Relaxed point defects in ZnHgAs2P2 (P21/c)

Each is one defect in a periodic cell, named by the atoms that it adds and removes. Nearby atoms may have rearranged, and its site needn't be the most stable one. Unless it was free, the lattice is the bulk crystal's, which may come from another functional.

Hg in place of one P atom (As16Hg9P15Zn8, charge -1), relaxed in r2SCAN:
48
Lattice="1.6996 7.5341 -7.8363 -1.6996 7.5341 7.8363 7.744 0 7.8797" pbc="T T T"
Zn 1.672 5.526 -4.735
As 2.857 7.612 -4.347
As 3.893 7.917 -2.182
Hg 6.197 6.916 -1.599
Zn 0.79 5.752 -0.852
P 0.911 9.356 -0.895
Zn 0.763 13.272 -0.862
P 0.872 1.88 -0.802
P 2.227 7.646 -0.594
As 2.244 3.753 -0.476
As 2.218 11.274 -0.538
P 7.253 7.344 0.687
As 3.1 3.191 1.744
Hg 3.237 8.1 1.732
As 3.045 10.8 1.704
Hg 5.371 4.276 2.244
As 5.546 6.958 2.214
Hg 5.234 12.12 2.247
Zn -0.131 5.421 3.035
Hg 0.031 2.575 3.072
P 0.034 9.515 3.053
P 1.397 11.199 3.292
P 1.972 4.345 3.398
As 1.234 7.559 3.399
As 6.367 7.418 4.457
P 6.299 11.418 4.542
P 6.388 3.855 4.582
P 7.73 5.566 4.815
Zn 7.601 9.467 4.845
Hg 2.424 2.98 5.51
As 2.132 7.989 5.628
Hg 2.46 10.618 5.58
As 4.699 4.177 6.134
Hg 4.385 6.799 6.188
As 4.705 11.783 6.176
P 0.466 7.654 7.198
As 5.509 3.792 8.383
P 5.574 7.383 8.441
As 5.632 11.287 8.358
Zn 6.83 1.769 8.633
P 6.882 5.663 8.703
Zn 7.013 9.271 8.698
P 6.923 13.19 8.753
Hg 1.357 7.87 9.587
As 3.891 7.195 10.058
As 4.765 7.485 12.314
P 6.012 5.538 12.642
Zn 6.152 9.537 12.657

Hg in place of one P atom (As16Hg9P15Zn8, charge -3), loosely relaxed in r2SCAN:
48
Lattice="1.6996 7.5341 -7.8363 -1.6996 7.5341 7.8363 7.744 0 7.8797" pbc="T T T"
Zn 1.6 5.606 -4.763
P 1.829 9.674 -4.643
As 2.921 7.661 -4.526
As 3.731 7.361 -2.222
Hg 6.293 7.152 -1.558
P 0.847 9.371 -0.858
P 0.871 1.869 -0.846
Zn 0.753 5.751 -0.832
Zn 0.849 13.286 -0.838
As 2.238 3.777 -0.662
As 2.275 11.227 -0.604
P 2.141 7.647 -0.548
P 7.326 7.467 0.722
As 2.951 3.5 1.645
Hg 3.307 8.187 1.719
As 3.015 10.88 1.685
Hg 5.332 4.226 2.187
As 5.59 6.994 2.211
Hg 5.345 11.924 2.254
P 0.032 9.642 3.035
Zn -0.26 5.732 3.105
P 1.397 11.319 3.282
As 1.253 7.646 3.385
Hg 1.776 4.493 3.967
As 6.353 7.516 4.468
P 6.405 3.913 4.553
P 6.366 11.437 4.577
Zn 7.843 9.514 4.748
P 7.7 5.65 4.816
Hg 2.736 2.388 5.522
Hg 2.534 10.621 5.523
As 2.156 8.01 5.625
As 4.717 11.898 6.12
As 4.719 4.088 6.178
Hg 4.39 6.751 6.179
P 0.514 7.701 7.244
As 5.621 11.352 8.316
As 5.646 3.772 8.452
P 5.528 7.399 8.466
Zn 6.965 9.317 8.72
P 6.925 13.236 8.724
P 6.89 5.711 8.767
Zn 7.113 1.82 8.903
Hg 1.628 8.459 9.527
As 3.833 7.066 10.029
As 4.719 7.586 12.245
Zn 6.172 9.611 12.635
P 5.945 5.651 12.685

Hg in place of one P atom (As16Hg9P15Zn8, charge -2, atomic moments summing to 0.5 μB), relaxed in r2SCAN:
48
Lattice="1.6996 7.5341 -7.8363 -1.6996 7.5341 7.8363 7.744 0 7.8797" pbc="T T T"
Zn 1.603 5.597 -4.76
P 1.81 9.614 -4.711
As 2.955 7.643 -4.535
As 3.779 7.631 -2.215
Hg 6.258 6.989 -1.579
P 0.873 1.867 -0.863
Zn 0.782 5.726 -0.858
P 0.858 9.373 -0.881
Zn 0.844 13.298 -0.841
As 2.247 3.754 -0.632
P 2.146 7.645 -0.559
As 2.267 11.234 -0.565
P 7.31 7.427 0.675
As 2.879 3.517 1.701
Hg 3.348 8.193 1.679
As 3.014 10.868 1.714
Hg 5.285 4.213 2.148
As 5.59 6.967 2.189
Hg 5.331 11.95 2.259
P 0.035 9.598 3.036
Zn -0.295 5.806 3.078
P 1.38 11.287 3.301
As 1.289 7.646 3.359
Hg 1.688 4.474 4.071
As 6.381 7.513 4.427
P 6.378 3.892 4.534
P 6.385 11.42 4.558
Zn 7.862 9.509 4.721
P 7.688 5.618 4.809
Hg 2.515 10.583 5.535
As 2.147 7.982 5.617
Hg 2.793 2.542 5.882
As 4.732 11.809 6.123
As 4.731 4.228 6.161
Hg 4.465 6.942 6.187
P 0.512 7.699 7.241
As 5.623 11.317 8.335
As 5.603 3.758 8.409
P 5.564 7.393 8.476
P 6.902 5.67 8.731
Zn 6.998 9.307 8.711
P 6.925 13.215 8.719
Zn 7.076 1.787 8.842
Hg 1.639 8.478 9.51
As 3.843 7.078 10.017
As 4.692 7.571 12.251
Zn 6.153 9.586 12.629
P 5.947 5.645 12.684

Zn in place of one As atom (As15Hg8P16Zn9, charge +1), relaxed in r2SCAN:
48
Lattice="1.6996 7.5341 -7.8363 -1.6996 7.5341 7.8363 7.744 0 7.8797" pbc="T T T"
Zn 1.595 5.509 -4.754
P 1.667 9.424 -4.769
As 2.99 7.545 -4.405
As 3.894 8.024 -2.194
Hg 6.156 6.863 -1.622
P 0.917 9.433 -0.87
Zn 0.791 13.321 -0.858
P 0.896 1.952 -0.814
Zn 0.807 5.752 -0.85
P 2.216 7.688 -0.635
As 2.232 3.773 -0.537
As 2.219 11.323 -0.51
P 7.246 7.392 0.651
Hg 3.357 8.109 1.659
As 3.053 10.799 1.726
Zn 2.912 3.601 1.813
As 5.585 6.913 2.212
Hg 5.256 4.148 2.255
Hg 5.259 12.046 2.309
Zn -0.133 5.535 3.1
P 0.069 9.415 3.064
P 1.194 3.616 3.321
P 1.343 11.165 3.268
As 1.358 7.516 3.412
As 6.374 7.519 4.441
P 6.439 3.889 4.613
P 6.383 11.445 4.572
P 7.7 5.636 4.82
Zn 7.77 9.536 4.815
Hg 2.45 3.152 5.513
As 2.199 8.017 5.639
Hg 2.454 10.674 5.562
As 4.732 4.234 6.14
Hg 4.477 6.889 6.201
As 4.742 11.753 6.182
P 0.48 7.712 7.172
As 5.526 3.794 8.401
As 5.633 11.318 8.409
P 5.591 7.416 8.458
Zn 6.909 1.785 8.71
P 6.884 5.669 8.723
Zn 7.007 9.315 8.703
P 6.914 13.238 8.723
Hg 1.515 7.829 9.481
As 3.936 7.148 10.062
As 4.705 7.552 12.329
Zn 6.143 9.547 12.633
P 5.991 5.643 12.665

Zn in place of one As atom (As15Hg8P16Zn9, charge -3), relaxed in r2SCAN:
48
Lattice="1.6996 7.5341 -7.8363 -1.6996 7.5341 7.8363 7.744 0 7.8797" pbc="T T T"
Zn 1.622 5.614 -4.72
P 1.714 9.457 -4.743
As 3.103 7.593 -4.468
As 3.837 7.983 -2.19
Hg 6.157 6.895 -1.638
P 0.877 1.844 -0.875
Zn 0.752 5.78 -0.896
P 0.852 9.41 -0.857
Zn 0.79 13.393 -0.825
As 2.151 3.821 -0.665
P 2.16 7.682 -0.604
As 2.183 11.318 -0.522
P 7.276 7.43 0.62
Zn 2.751 3.788 1.617
Hg 3.302 8.108 1.663
As 3.009 10.816 1.707
As 5.576 6.974 2.178
Hg 5.09 4.224 2.31
Hg 5.282 11.979 2.288
Zn -0.143 5.522 3.142
P 0.028 9.481 3.06
P 1.362 11.202 3.286
P 1.271 3.702 3.352
As 1.302 7.553 3.405
As 6.343 7.552 4.431
P 6.416 3.9 4.575
P 6.377 11.43 4.601
P 7.659 5.675 4.806
Zn 7.815 9.533 4.795
Hg 2.417 3.116 5.533
Hg 2.412 10.645 5.593
As 2.147 7.983 5.656
As 4.74 4.192 6.161
Hg 4.46 6.881 6.213
As 4.721 11.737 6.199
P 0.541 7.707 7.302
As 5.576 3.749 8.408
P 5.578 7.361 8.503
As 5.572 11.334 8.452
Zn 7.046 1.762 8.734
P 6.911 5.652 8.744
Zn 6.967 9.31 8.717
P 6.894 13.237 8.743
Hg 1.933 8.919 9.598
As 3.866 7.061 10.029
As 4.695 7.519 12.271
P 5.976 5.627 12.696
Zn 6.136 9.54 12.654

Zn in place of one As atom (As15Hg8P16Zn9, charge -2, atomic moments summing to 0.5 μB), relaxed in r2SCAN:
48
Lattice="1.6996 7.5341 -7.8363 -1.6996 7.5341 7.8363 7.744 0 7.8797" pbc="T T T"
Zn 1.624 5.589 -4.741
P 1.685 9.485 -4.746
As 3.065 7.62 -4.451
As 3.861 8.021 -2.189
Hg 6.167 6.919 -1.626
P 0.86 1.869 -0.868
Zn 0.755 5.794 -0.892
P 0.868 9.416 -0.863
Zn 0.797 13.38 -0.82
As 2.146 3.812 -0.654
P 2.181 7.692 -0.615
As 2.194 11.327 -0.52
P 7.239 7.42 0.653
Zn 2.765 3.636 1.624
Hg 3.318 8.117 1.662
As 3.022 10.82 1.705
As 5.544 6.905 2.189
Hg 5.12 4.058 2.305
Hg 5.285 11.977 2.296
Zn -0.129 5.542 3.136
P 0.045 9.494 3.064
P 1.38 11.214 3.287
P 1.268 3.691 3.352
As 1.318 7.566 3.414
As 6.339 7.542 4.411
P 6.425 3.91 4.593
P 6.373 11.455 4.6
P 7.677 5.68 4.801
Zn 7.793 9.546 4.8
Hg 2.425 3.152 5.534
Hg 2.419 10.667 5.588
As 2.169 8.012 5.656
As 4.74 4.22 6.16
Hg 4.476 6.9 6.21
As 4.719 11.77 6.196
P 0.529 7.73 7.278
As 5.567 3.789 8.411
As 5.595 11.331 8.426
P 5.581 7.402 8.494
Zn 7 1.779 8.733
P 6.911 5.688 8.749
Zn 7 9.325 8.72
P 6.891 13.249 8.737
Hg 1.775 8.618 9.572
As 3.885 7.084 10.043
As 4.701 7.556 12.285
P 5.982 5.656 12.691
Zn 6.15 9.566 12.651

Zn in place of one P atom (As16Hg8P15Zn9, charge -1), loosely relaxed in r2SCAN:
48
Lattice="1.6996 7.5341 -7.8363 -1.6996 7.5341 7.8363 7.744 0 7.8797" pbc="T T T"
P 1.597 9.276 -4.779
Zn 1.654 5.553 -4.701
As 3.098 7.557 -4.416
As 3.906 8.306 -2.215
Hg 6.045 6.961 -1.625
P 0.892 1.859 -0.87
Zn 0.814 5.775 -0.85
P 0.879 9.397 -0.849
Zn 0.782 13.359 -0.761
As 2.247 3.763 -0.717
P 2.252 7.706 -0.659
As 2.138 11.331 -0.434
P 7.221 7.38 0.638
As 3.045 3.608 1.542
Hg 3.336 8.17 1.602
As 3.047 10.843 1.745
As 5.567 7.019 2.239
Hg 5.402 4.306 2.3
Hg 5.313 12.016 2.296
Zn 1.275 3.578 3.088
P 0.093 9.469 3.091
Zn -0.147 5.76 3.222
P 1.403 11.191 3.33
As 1.426 7.588 3.457
As 6.335 7.508 4.499
P 6.411 3.895 4.622
P 6.391 11.427 4.6
P 7.7 5.655 4.838
Zn 7.798 9.497 4.813
Hg 2.188 3.792 5.388
Hg 2.573 10.555 5.544
As 2.244 7.952 5.721
As 4.743 4.064 6.238
As 4.749 11.796 6.193
Hg 4.501 6.7 6.285
P 0.533 7.703 7.275
As 5.65 11.293 8.405
As 5.635 3.734 8.484
P 5.636 7.349 8.562
Zn 7.007 1.687 8.726
P 6.989 5.614 8.815
Zn 7.046 9.264 8.754
P 6.889 13.244 8.78
Hg 1.619 8.519 9.547
As 3.879 7.123 10.066
As 4.695 7.54 12.321
Zn 6.153 9.547 12.629
P 5.986 5.631 12.742

Zn in place of one P atom (As16Hg8P15Zn9, charge -3), relaxed in r2SCAN:
48
Lattice="1.6996 7.5341 -7.8363 -1.6996 7.5341 7.8363 7.744 0 7.8797" pbc="T T T"
Zn 1.645 5.583 -4.693
P 1.742 9.361 -4.725
As 3.103 7.523 -4.403
As 3.86 8.099 -2.157
Hg 6.051 6.898 -1.564
P 0.89 1.866 -0.856
Zn 0.757 5.781 -0.76
P 0.862 9.391 -0.845
Zn 0.797 13.306 -0.798
As 2.238 3.783 -0.646
P 2.196 7.67 -0.607
As 2.228 11.287 -0.581
P 7.262 7.42 0.652
As 3.083 3.42 1.602
Hg 3.255 8.178 1.683
As 3.024 10.879 1.684
As 5.588 7.087 2.246
Hg 5.329 4.412 2.32
Hg 5.358 11.933 2.283
Zn 1.254 3.794 3.054
P 0.063 9.511 3.066
Zn -0.159 5.611 3.232
P 1.377 11.234 3.283
As 1.301 7.542 3.423
As 6.363 7.535 4.518
P 6.444 3.943 4.621
P 6.412 11.455 4.607
Zn 7.855 9.526 4.783
P 7.734 5.682 4.872
Hg 2.541 3.335 5.166
Hg 2.495 10.616 5.52
As 2.197 7.982 5.64
Hg 4.418 6.69 6.225
As 4.749 11.771 6.181
As 4.817 4.07 6.295
P 0.52 7.69 7.234
As 5.616 11.34 8.425
P 5.517 7.429 8.483
As 5.744 3.819 8.557
Zn 6.986 9.306 8.74
Zn 7.058 1.732 8.807
P 6.909 13.256 8.781
P 6.925 5.806 8.88
Hg 1.657 8.368 9.501
As 3.858 7.073 10.083
As 4.623 7.584 12.354
Zn 6.151 9.573 12.631
P 5.942 5.709 12.722

Zn in place of one P atom (As16Hg8P15Zn9, charge -2, atomic moments summing to 0.5 μB), relaxed in r2SCAN:
48
Lattice="1.6996 7.5341 -7.8363 -1.6996 7.5341 7.8363 7.744 0 7.8797" pbc="T T T"
P 1.66 9.298 -4.756
Zn 1.665 5.568 -4.688
As 3.115 7.544 -4.399
As 3.893 8.254 -2.189
Hg 6.037 6.948 -1.601
P 0.899 1.867 -0.862
Zn 0.799 5.782 -0.803
P 0.862 9.385 -0.844
Zn 0.785 13.338 -0.777
As 2.255 3.775 -0.667
P 2.237 7.694 -0.642
As 2.164 11.306 -0.489
P 7.238 7.396 0.647
As 3.066 3.486 1.588
Hg 3.291 8.154 1.643
As 3.03 10.849 1.725
As 5.577 7.045 2.243
Hg 5.371 4.354 2.3
Hg 5.324 11.993 2.284
Zn 1.222 3.682 3.042
P 0.084 9.483 3.079
Zn -0.14 5.673 3.22
P 1.395 11.205 3.322
As 1.368 7.565 3.438
As 6.351 7.514 4.509
P 6.441 3.906 4.606
P 6.398 11.447 4.6
Zn 7.82 9.512 4.799
P 7.721 5.661 4.856
Hg 2.296 3.7 5.315
Hg 2.55 10.569 5.548
As 2.223 7.959 5.681
Hg 4.46 6.66 6.243
As 4.751 11.798 6.187
As 4.79 4.031 6.252
P 0.524 7.694 7.252
As 5.641 11.323 8.412
As 5.692 3.779 8.521
P 5.567 7.392 8.505
Zn 7.009 9.277 8.748
Zn 7.025 1.707 8.758
P 6.953 5.721 8.837
P 6.906 13.258 8.789
Hg 1.638 8.422 9.517
As 3.874 7.103 10.074
As 4.668 7.559 12.338
Zn 6.164 9.553 12.629
P 5.972 5.667 12.732

As in place of one Hg atom (As17Hg7P16Zn8, charge +1), loosely relaxed in r2SCAN:
48
Lattice="1.6996 7.5341 -7.8363 -1.6996 7.5341 7.8363 7.744 0 7.8797" pbc="T T T"
Zn 1.584 5.435 -4.797
P 1.651 9.531 -4.792
As 2.879 7.605 -4.458
As 3.917 7.987 -2.247
Hg 6.252 6.924 -1.679
P 0.787 1.924 -0.854
Zn 0.767 5.773 -0.878
P 0.907 9.402 -0.876
Zn 0.759 13.234 -0.824
P 2.218 7.662 -0.67
As 2.184 3.729 -0.557
As 2.245 11.289 -0.513
P 7.228 7.365 0.647
As 2.967 3.169 1.694
Hg 3.258 8.113 1.656
As 3.072 10.798 1.722
As 5.544 6.984 2.204
Hg 5.339 4.305 2.273
Hg 5.224 12.177 2.269
Zn -0.057 5.512 3.075
P 0.075 9.453 3.072
P 1.361 3.605 3.341
P 1.406 11.172 3.298
As 1.347 7.538 3.491
As 6.413 7.486 4.424
P 6.348 11.416 4.525
P 6.376 3.849 4.575
P 7.708 5.576 4.791
Zn 7.779 9.549 4.816
Hg 2.503 3.071 5.617
Hg 2.491 10.625 5.566
As 2.184 8.007 5.747
As 4.727 11.778 6.142
As 4.73 4.262 6.156
Hg 4.54 6.945 6.247
P 0.376 7.733 7.244
As 5.498 3.788 8.409
As 5.568 11.247 8.361
P 5.683 7.37 8.488
Zn 6.881 1.779 8.711
P 6.94 5.616 8.721
Zn 7.062 9.274 8.722
P 6.857 13.175 8.717
As 1.356 8.171 9.482
As 3.981 7.229 10.067
As 4.84 7.474 12.316
Zn 6.152 9.541 12.605
P 6.067 5.531 12.662

As in place of one Hg atom (As17Hg7P16Zn8, charge -1), loosely relaxed in r2SCAN:
48
Lattice="1.6996 7.5341 -7.8363 -1.6996 7.5341 7.8363 7.744 0 7.8797" pbc="T T T"
Zn 1.64 5.567 -4.773
P 1.713 9.462 -4.789
As 3.103 7.607 -4.5
As 3.741 7.741 -2.106
Hg 6.238 7.026 -1.676
P 0.733 1.997 -0.92
Zn 0.742 5.791 -0.82
P 0.897 9.415 -0.823
Zn 0.785 13.233 -0.789
As 2.189 3.754 -0.622
As 2.288 11.289 -0.516
P 2.141 7.673 -0.402
P 7.245 7.379 0.662
As 2.954 3.148 1.628
Hg 3.37 8.275 1.768
As 3.061 10.899 1.76
As 5.565 6.992 2.226
Hg 5.295 4.279 2.266
Hg 5.209 12.302 2.315
P 0.045 9.5 3.022
Zn -0.027 5.459 3.065
As 1.324 7.565 3.314
P 1.378 11.202 3.322
P 1.418 3.545 3.362
As 6.397 7.514 4.462
P 6.389 11.407 4.537
P 6.361 3.907 4.574
P 7.714 5.623 4.808
Zn 7.852 9.529 4.822
Hg 2.567 10.474 5.54
As 2.093 7.897 5.61
Hg 2.594 2.758 5.659
As 4.669 4.274 6.143
As 4.719 11.825 6.106
Hg 4.495 6.993 6.317
P 0.318 7.789 7.124
As 5.53 11.281 8.344
As 5.434 3.783 8.41
P 5.634 7.374 8.569
Zn 6.895 1.802 8.728
P 6.872 5.585 8.741
Zn 6.994 9.307 8.701
P 6.855 13.175 8.738
As 1.226 8.203 9.175
As 3.948 7.336 10.177
As 4.921 7.464 12.368
Zn 6.14 9.595 12.561
P 6.12 5.495 12.694

As in place of one Hg atom (As17Hg7P16Zn8, charge -3), loosely relaxed in r2SCAN:
48
Lattice="1.6996 7.5341 -7.8363 -1.6996 7.5341 7.8363 7.744 0 7.8797" pbc="T T T"
Zn 1.678 5.625 -4.778
P 1.805 9.447 -4.843
As 3.227 7.565 -4.715
As 3.711 7.712 -2.17
Hg 6.188 7.044 -1.669
P 0.795 2.012 -0.897
Zn 0.807 5.76 -0.775
P 0.916 9.412 -0.816
Zn 0.687 13.139 -0.837
As 2.287 11.295 -0.499
As 2.289 3.733 -0.45
P 2.176 7.675 -0.373
P 7.287 7.41 0.663
As 3.064 2.989 1.773
Hg 3.411 8.371 1.794
As 3.059 10.959 1.785
Hg 5.054 4.53 2.283
As 5.628 7.11 2.273
Hg 5.175 12.449 2.266
P 0.02 9.533 3.007
Zn -0.028 5.469 3.076
As 1.309 7.601 3.289
P 1.449 3.617 3.35
P 1.367 11.213 3.351
P 6.394 3.95 4.537
As 6.444 7.526 4.542
P 6.355 11.352 4.473
P 7.771 5.63 4.839
Zn 7.93 9.509 4.777
Hg 2.572 2.744 5.611
As 2.045 7.852 5.59
Hg 2.535 10.449 5.622
As 4.706 4.238 6.135
As 4.731 11.803 6.094
Hg 4.453 6.931 6.359
P 0.173 7.646 6.975
As 5.436 3.811 8.432
As 5.443 11.321 8.385
P 5.621 7.42 8.597
Zn 6.948 1.834 8.718
Zn 6.958 9.387 8.667
P 6.831 13.16 8.746
P 6.862 5.622 8.757
As 1.271 7.322 8.859
As 3.947 7.478 10.229
As 4.949 7.461 12.423
Zn 6.15 9.635 12.597
P 6.085 5.431 12.654

As in place of one Zn atom (As17Hg8P16Zn7, charge +1), relaxed in r2SCAN:
48
Lattice="1.6996 7.5341 -7.8363 -1.6996 7.5341 7.8363 7.744 0 7.8797" pbc="T T T"
Zn 1.612 5.486 -4.753
P 1.752 9.346 -4.757
As 3.082 7.484 -4.411
As 3.892 7.975 -2.182
Hg 6.218 6.911 -1.621
P 0.861 1.858 -0.865
Zn 0.827 5.764 -0.9
P 0.874 9.378 -0.848
Zn 0.82 13.313 -0.796
As 2.194 3.753 -0.553
P 2.209 7.66 -0.603
As 2.199 11.279 -0.496
P 7.277 7.393 0.651
As 2.995 3.374 1.705
As 3.026 10.762 1.733
Hg 3.115 8.05 1.78
Hg 5.283 4.537 2.25
As 5.568 7.148 2.206
Hg 5.223 12.003 2.264
P 0.062 9.456 3.078
P 1.35 3.589 3.342
P 1.387 11.177 3.309
As 1.21 7.447 3.472
As 6.433 7.516 4.441
P 6.37 3.884 4.515
P 6.322 11.387 4.587
P 7.701 5.593 4.804
Zn 7.842 9.521 4.819
As 2.17 8.017 5.634
Hg 2.488 10.628 5.57
Hg 2.492 3.042 5.731
As 4.716 4.276 6.07
Hg 4.474 6.95 6.148
As 4.712 11.783 6.197
P 0.51 7.692 7.223
As 5.484 3.739 8.311
As 5.552 11.301 8.418
P 5.559 7.425 8.493
P 6.828 5.664 8.596
Zn 6.989 1.75 8.717
P 6.889 13.198 8.738
Zn 7.012 9.316 8.755
Hg 1.556 8.218 9.488
As 3.863 7.085 10.036
As 6.976 4.615 10.744
As 4.735 7.541 12.254
Zn 6.159 9.581 12.619
P 5.941 5.601 12.694

As in place of one Zn atom (As17Hg8P16Zn7, charge +3), relaxed in r2SCAN:
48
Lattice="1.6996 7.5341 -7.8363 -1.6996 7.5341 7.8363 7.744 0 7.8797" pbc="T T T"
Zn 1.574 5.499 -4.752
P 1.676 9.498 -4.789
As 2.972 7.588 -4.454
As 3.85 7.924 -2.219
Hg 6.2 6.922 -1.609
P 0.851 1.869 -0.869
P 0.86 9.395 -0.87
Zn 0.829 5.749 -0.847
Zn 0.794 13.287 -0.798
As 2.215 3.74 -0.57
P 2.183 7.678 -0.625
As 2.196 11.286 -0.538
P 7.262 7.385 0.654
Hg 3.513 8.261 1.45
As 2.997 3.409 1.701
As 2.984 10.831 1.713
As 5.602 7.014 2.224
Hg 5.33 4.376 2.306
Hg 5.184 12.048 2.266
As -0.101 5.549 3.103
P -0.005 9.457 3.054
P 1.346 11.142 3.325
P 1.389 3.643 3.358
As 1.415 7.582 3.392
As 6.441 7.533 4.443
P 6.34 11.375 4.504
P 6.366 3.884 4.601
P 7.694 5.602 4.844
Zn 7.828 9.555 4.808
Hg 2.506 10.511 5.565
As 2.162 7.875 5.701
Hg 2.576 2.937 5.843
As 4.726 11.771 6.13
As 4.732 4.287 6.192
Hg 4.574 6.97 6.195
P 0.455 7.684 7.249
As 5.483 3.725 8.438
As 5.539 11.283 8.373
P 5.555 7.432 8.536
Zn 6.976 1.758 8.697
P 6.816 5.661 8.688
Zn 7 9.32 8.703
P 6.866 13.176 8.726
Hg 1.505 8.237 9.515
As 3.819 7.114 10.043
As 4.689 7.563 12.253
Zn 6.126 9.57 12.641
P 5.912 5.61 12.684

As in place of one Zn atom (As17Hg8P16Zn7, charge -1), relaxed in r2SCAN:
48
Lattice="1.6996 7.5341 -7.8363 -1.6996 7.5341 7.8363 7.744 0 7.8797" pbc="T T T"
Zn 1.603 5.488 -4.757
P 1.789 9.389 -4.777
As 3.054 7.471 -4.41
As 3.856 7.976 -2.167
Hg 6.066 6.769 -1.522
P 0.892 1.887 -0.862
Zn 0.805 5.81 -0.891
P 0.883 9.428 -0.854
Zn 0.785 13.326 -0.792
P 2.196 7.698 -0.578
As 2.223 11.322 -0.556
As 2.2 3.796 -0.495
P 7.307 7.404 0.642
As 3.105 3.211 1.696
As 3.063 10.887 1.693
Hg 3.221 8.208 1.8
As 5.615 7.184 2.228
Hg 5.242 4.593 2.272
Hg 5.317 12.047 2.328
As -0.495 5.124 2.944
P 0.095 9.407 3.071
P 1.456 3.547 3.268
P 1.369 11.184 3.261
As 1.372 7.468 3.489
P 6.399 3.892 4.508
As 6.463 7.526 4.485
P 6.367 11.451 4.614
P 7.731 5.594 4.808
Zn 7.877 9.585 4.792
Hg 2.507 3.051 5.557
Hg 2.394 10.797 5.562
As 2.224 8.137 5.682
As 4.739 4.192 6.092
Hg 4.407 6.816 6.094
As 4.71 11.699 6.237
P 0.515 7.688 7.192
As 5.554 3.786 8.385
P 5.533 7.446 8.402
P 6.798 5.708 8.512
As 5.547 11.302 8.477
Zn 7.015 1.786 8.725
Zn 7.012 9.307 8.745
P 6.894 13.203 8.752
Hg 1.563 8.016 9.467
As 3.924 7.129 10.066
As 4.614 7.584 12.376
Zn 6.16 9.552 12.617
P 5.842 5.697 12.804

As in place of one Zn atom (As17Hg8P16Zn7, charge +2, atomic moments summing to 0.6 μB), relaxed in r2SCAN:
48
Lattice="1.6996 7.5341 -7.8363 -1.6996 7.5341 7.8363 7.744 0 7.8797" pbc="T T T"
P 1.743 9.509 -4.778
Zn 1.585 5.483 -4.75
As 2.987 7.565 -4.45
As 3.85 7.941 -2.21
Hg 6.141 6.871 -1.563
P 0.859 1.869 -0.867
Zn 0.824 5.767 -0.881
P 0.863 9.407 -0.87
Zn 0.778 13.296 -0.759
As 2.217 3.748 -0.564
P 2.179 7.687 -0.626
As 2.205 11.296 -0.548
P 7.263 7.403 0.668
Hg 3.476 8.259 1.48
As 3.069 3.302 1.669
As 3.001 10.847 1.707
As 5.597 7.034 2.24
Hg 5.315 4.398 2.314
Hg 5.252 12.003 2.295
P -0.021 9.439 3.034
As -0.154 5.48 3.092
P 1.516 3.608 3.342
As 1.358 7.533 3.341
P 1.342 11.122 3.311
As 6.446 7.554 4.454
P 6.373 3.897 4.598
P 6.354 11.43 4.569
P 7.701 5.612 4.824
Zn 7.853 9.594 4.798
As 2.125 7.855 5.65
Hg 2.475 10.485 5.561
Hg 2.574 2.963 5.753
As 4.736 4.282 6.192
Hg 4.528 6.961 6.177
As 4.689 11.746 6.155
P 0.455 7.672 7.24
As 5.536 3.775 8.43
As 5.533 11.299 8.394
P 5.524 7.455 8.495
P 6.837 5.732 8.615
Zn 6.997 1.781 8.721
Zn 6.981 9.328 8.686
P 6.857 13.189 8.751
Hg 1.539 8.148 9.495
As 3.842 7.092 10.06
As 4.624 7.592 12.303
Zn 6.119 9.564 12.639
P 5.861 5.695 12.787

As in place of one P atom (As17Hg8P15Zn8, charge -2), loosely relaxed in r2SCAN:
48
Lattice="1.6996 7.5341 -7.8363 -1.6996 7.5341 7.8363 7.744 0 7.8797" pbc="T T T"
P 1.804 9.599 -4.766
Zn 1.572 5.566 -4.743
As 2.879 7.61 -4.414
As 3.871 8.068 -2.213
Hg 6.183 6.978 -1.636
P 0.844 9.357 -0.872
P 0.867 1.873 -0.819
Zn 0.794 5.763 -0.833
Zn 0.762 13.328 -0.834
P 2.223 7.681 -0.608
As 2.235 3.755 -0.474
As 2.14 11.286 -0.52
P 7.209 7.413 0.672
Hg 3.234 8.156 1.729
As 3.025 10.863 1.707
As 3.005 3.243 1.795
Hg 5.359 4.21 2.209
As 5.524 6.953 2.22
Hg 5.348 11.966 2.252
Zn 0.001 5.403 3.146
P -0.014 9.661 3.065
P 1.398 11.302 3.314
As 1.167 7.703 3.386
As 2.37 4.907 3.452
As 6.357 7.491 4.457
P 6.358 3.875 4.611
P 6.387 11.406 4.565
Zn 7.864 9.492 4.708
P 7.681 5.608 4.836
Hg 2.173 3.161 5.316
As 2.169 7.975 5.608
Hg 2.473 10.587 5.603
As 4.728 11.812 6.121
As 4.695 4.076 6.228
Hg 4.468 6.729 6.218
P 0.502 7.685 7.211
As 5.624 11.318 8.317
As 5.636 3.754 8.438
P 5.596 7.371 8.513
Zn 6.991 9.294 8.723
P 6.874 13.251 8.734
Zn 7.011 1.719 8.836
P 6.944 5.661 8.795
Hg 1.465 7.981 9.572
As 3.891 7.095 10.068
As 4.768 7.509 12.294
P 6.038 5.57 12.654
Zn 6.136 9.598 12.678

P in place of one Hg atom (As16Hg7P17Zn8, charge +1), loosely relaxed in r2SCAN:
48
Lattice="1.6996 7.5341 -7.8363 -1.6996 7.5341 7.8363 7.744 0 7.8797" pbc="T T T"
Zn 1.583 5.419 -4.804
P 1.618 9.553 -4.804
As 2.874 7.639 -4.577
As 3.942 7.977 -2.315
Hg 6.284 6.941 -1.697
Zn 0.769 5.789 -0.861
P 0.925 9.406 -0.88
P 0.747 1.953 -0.848
Zn 0.763 13.224 -0.79
P 2.243 7.67 -0.703
As 2.177 3.73 -0.551
As 2.266 11.292 -0.5
P 7.212 7.351 0.655
As 2.945 3.091 1.685
Hg 3.267 8.141 1.66
As 3.101 10.811 1.738
As 5.528 6.954 2.209
Hg 5.355 4.252 2.272
Hg 5.199 12.302 2.28
Zn -0.052 5.52 3.078
P 0.085 9.457 3.087
P 1.36 3.598 3.332
P 1.421 11.173 3.302
As 1.351 7.547 3.536
As 6.403 7.486 4.422
P 6.351 11.425 4.522
P 6.38 3.847 4.584
P 7.711 5.583 4.799
Zn 7.768 9.553 4.826
Hg 2.514 3.057 5.609
Hg 2.495 10.611 5.576
As 2.172 8.006 5.819
As 4.729 11.781 6.139
As 4.726 4.282 6.153
Hg 4.555 6.974 6.278
P 0.322 7.776 7.359
As 5.571 11.22 8.348
As 5.458 3.813 8.418
P 5.691 7.378 8.519
Zn 6.822 1.801 8.705
P 6.934 5.614 8.731
Zn 7.094 9.257 8.73
P 6.837 13.157 8.723
P 1.187 8.226 9.429
As 3.971 7.332 10.084
As 4.881 7.466 12.316
Zn 6.155 9.539 12.607
P 6.091 5.518 12.684
